Relaxed structures: P-3m1 TiTe2(0001) on Pmmn CuTe(001)

10 cells of TiTe2(0001) on 10 of CuTe(001), with [14-50] along [110]; the film is strained by +3.6% and −0.8% in the plane and −1.2% along its normal. The learned potential PET-MAD placed the film on the substrate, for up to three pairs of terminations. DFT then relaxed up to 6 Å on each side of the interface, with the rest of the substrate held and the rest of the film rigid, and the same atoms of each slab alone.

The interface (40 Cu, 80 Te and 20 Ti atoms), relaxed in r2SCAN+rVV10:
140
Lattice="6.3897 7.9688 0 -12.7795 3.9844 0 0 0 38.4" pbc="T T F"
Te -11.184 3.971 7.162
Te -7.989 3.971 7.162
Te -4.795 3.971 7.162
Te -1.6 3.971 7.162
Te 1.595 3.971 7.162
Te -7.989 7.956 7.162
Te -4.795 7.956 7.162
Te -1.6 7.956 7.162
Te 1.595 7.956 7.162
Te 4.79 7.956 7.162
Cu -4.791 1.978 8.825
Cu -1.596 1.978 8.825
Cu -11.181 5.963 8.825
Cu -7.986 5.963 8.825
Cu -4.791 5.963 8.825
Cu -1.596 5.963 8.825
Cu 1.599 5.963 8.825
Cu -7.986 9.947 8.825
Cu -4.791 9.947 8.825
Cu -1.596 9.947 8.825
Cu -9.579 3.976 9.344
Cu -6.384 3.976 9.344
Cu -3.189 3.976 9.344
Cu 0.006 3.976 9.344
Cu -9.579 7.96 9.344
Cu -6.384 7.96 9.344
Cu -3.189 7.96 9.344
Cu 0.006 7.96 9.344
Cu 3.2 7.96 9.344
Cu -6.384 11.945 9.344
Te -3.198 1.985 10.997
Te -0.003 1.985 10.997
Te -9.587 5.969 10.997
Te -6.392 5.969 10.997
Te -3.198 5.969 10.997
Te -0.003 5.969 10.997
Te 3.192 5.969 10.997
Te -6.392 9.953 10.997
Te -3.198 9.953 10.997
Te -0.003 9.953 10.997
Te -11.193 3.987 14.114
Te -7.987 3.998 14.1
Te -4.783 3.994 14.123
Te -1.611 3.979 14.129
Te 1.58 3.973 14.105
Te -7.97 7.965 14.111
Te -4.782 7.96 14.134
Te -1.612 7.953 14.113
Te 1.601 7.95 14.097
Te 4.798 7.955 14.12
Cu -4.781 1.98 15.737
Cu 1.581 5.964 15.749
Cu -1.606 9.965 15.731
Cu -1.608 1.979 15.768
Cu 1.57 1.993 15.766
Cu -7.976 5.978 15.762
Cu -4.768 5.974 15.798
Cu -1.619 5.971 15.787
Cu -7.96 9.95 15.767
Cu -4.788 9.963 15.764
Cu -9.587 4.007 16.271
Cu -6.387 3.988 16.276
Cu -3.195 3.972 16.328
Cu -0.019 3.977 16.295
Cu 3.189 7.937 16.28
Cu -9.586 7.962 16.25
Cu -6.378 7.964 16.307
Cu -3.184 7.975 16.325
Cu -0.006 7.955 16.266
Cu -6.387 11.95 16.312
Te -3.221 1.942 17.943
Te 3.209 5.935 17.932
Te -9.603 6 17.934
Te 0.029 5.973 17.944
Te -3.174 10.006 17.936
Te -0.007 9.952 17.905
Te -0.025 1.995 17.96
Te -6.413 5.968 17.956
Te -3.189 5.977 17.982
Te -6.367 9.954 17.964
Te -2.458 2.823 21.54
Te 1.372 3.609 21.467
Te -12.678 3.994 21.477
Te -8.828 4.752 21.505
Te -1.205 6.394 21.55
Te 2.633 7.214 21.501
Te -7.573 8.356 21.466
Te -3.743 9.134 21.538
Te -6.296 1.992 21.586
Te -5.01 5.556 21.552
Ti 4.782 6.533 23.142
Ti -9.281 6.927 23.147
Ti -4.145 1.366 23.226
Ti -0.313 2.159 23.171
Ti -10.558 3.336 23.172
Ti -6.72 4.14 23.235
Ti -2.877 4.948 23.244
Ti 0.957 5.748 23.182
Ti -5.461 7.717 23.194
Ti -1.613 8.524 23.242
Te -2.005 0.707 24.847
Te 3.09 5.096 24.827
Te -10.972 5.5 24.835
Te -5.887 9.885 24.841
Te -8.449 2.715 24.886
Te -4.586 3.506 24.903
Te -0.727 4.298 24.866
Te -7.172 6.306 24.865
Te -3.334 7.097 24.896
Te 0.535 7.88 24.882
Te -6.293 2.092 28.098
Te -2.459 2.889 28.098
Te 1.375 3.685 28.098
Te -12.682 4.084 28.098
Te -8.849 4.881 28.098
Te -5.015 5.678 28.098
Te -1.181 6.474 28.098
Te 2.653 7.271 28.098
Te -7.571 8.467 28.098
Te -3.737 9.264 28.098
Ti -4.168 1.436 29.782
Ti -0.334 2.233 29.782
Ti -10.558 3.428 29.782
Ti -6.724 4.225 29.782
Ti -2.89 5.022 29.782
Ti 0.944 5.819 29.782
Ti 4.777 6.616 29.782
Ti -9.28 7.014 29.782
Ti -5.446 7.811 29.782
Ti -1.612 8.608 29.782
Te -2.037 0.803 31.47
Te -8.427 2.795 31.47
Te -4.593 3.592 31.47
Te -0.759 4.389 31.47
Te 3.075 5.186 31.47
Te -10.983 5.584 31.47
Te -7.149 6.381 31.47
Te -3.315 7.178 31.47
Te 0.519 7.975 31.47
Te -5.871 9.967 31.47

The strained slab of P-3m1 TiTe2(0001) alone (40 Te and 20 Ti atoms), relaxed in r2SCAN+rVV10:
60
Lattice="6.3897 7.9688 0 -12.7795 3.9844 0 0 0 23.04" pbc="T T F"
Te -2.463 2.794 6.55
Te 1.371 3.591 6.55
Te -8.852 4.786 6.55
Te -5.018 5.583 6.55
Te -1.185 6.38 6.55
Te -7.574 8.372 6.55
Te -3.74 9.169 6.55
Te -6.297 1.997 6.55
Te -12.686 3.989 6.55
Te 2.649 7.177 6.55
Ti -4.164 1.361 8.235
Ti -0.33 2.157 8.235
Ti -10.553 3.353 8.235
Ti -6.72 4.151 8.235
Ti -2.886 4.947 8.235
Ti 0.947 5.744 8.235
Ti 4.781 6.541 8.236
Ti -9.276 6.94 8.235
Ti -5.441 7.736 8.235
Ti -1.608 8.533 8.235
Te -2.034 0.719 9.901
Te -8.424 2.711 9.9
Te -4.59 3.508 9.901
Te -0.756 4.305 9.901
Te 3.078 5.102 9.901
Te -10.98 5.5 9.9
Te -7.146 6.297 9.9
Te -3.312 7.094 9.901
Te 0.522 7.89 9.901
Te -5.868 9.883 9.9
Te 0.093 0.121 13.071
Te -6.297 2.113 13.071
Te -2.463 2.91 13.071
Te 1.371 3.707 13.071
Te -8.853 4.902 13.071
Te -5.019 5.699 13.071
Te -1.185 6.496 13.071
Te 2.649 7.293 13.071
Te -7.575 8.488 13.071
Te -3.741 9.285 13.071
Ti -4.172 1.458 14.755
Ti -0.338 2.255 14.755
Ti -10.562 3.45 14.755
Ti -6.728 4.247 14.755
Ti -2.894 5.044 14.755
Ti 0.94 5.841 14.755
Ti 4.773 6.637 14.755
Ti -9.284 7.036 14.755
Ti -5.45 7.833 14.755
Ti -1.616 8.63 14.755
Te -2.041 0.825 16.444
Te -8.431 2.817 16.444
Te -4.597 3.614 16.444
Te -0.763 4.411 16.444
Te 3.07 5.208 16.444
Te -10.987 5.606 16.444
Te -7.153 6.403 16.444
Te -3.319 7.2 16.444
Te 0.515 7.997 16.444
Te -5.875 9.989 16.444
